Relaxed crystal structures

Ag3TaTe2Se2 (Cmm2), relaxed in r2SCAN+rVV10:
{"group": "Cmm2", "cell": {"a": 8.58, "b": 9.116, "c": 6.233}, "sites": [["Ag", "2a", 0, 0, 0], ["Ag", "4c", 0.25, 0.25, 0.4907], ["Ta", "2a", 0, 0, 0.4968], ["Te", "4d", 0.26, 0, 0.2484], ["Se", "4e", 0, 0.2191, 0.7258]]}

LiTaTeO6 (R3), relaxed in r2SCAN+rVV10:
{"group": "R3", "cell": {"a": 5.096, "c": 13.407}, "sites": [["Li", "3a", 0, 0, 0], ["Ta", "3a", 0, 0, 0.2808], ["Te", "3a", 0, 0, 0.7817], ["O", "9b", 0.014, 0.4015, 0.5369], ["O", "9b", 0.0428, 0.7038, 0.37]]}

Cu3TaTeS3 (R3m), relaxed in r2SCAN+rVV10:
{"group": "R3m", "cell": {"a": 7.997, "c": 9.314}, "sites": [["Cu", "9b", 0.163, 0.837, 0], ["Ta", "3a", 0, 0, 0.1711], ["Te", "3a", 0, 0, 0.4547], ["S", "9b", 0.1772, 0.8228, 0.7519]]}
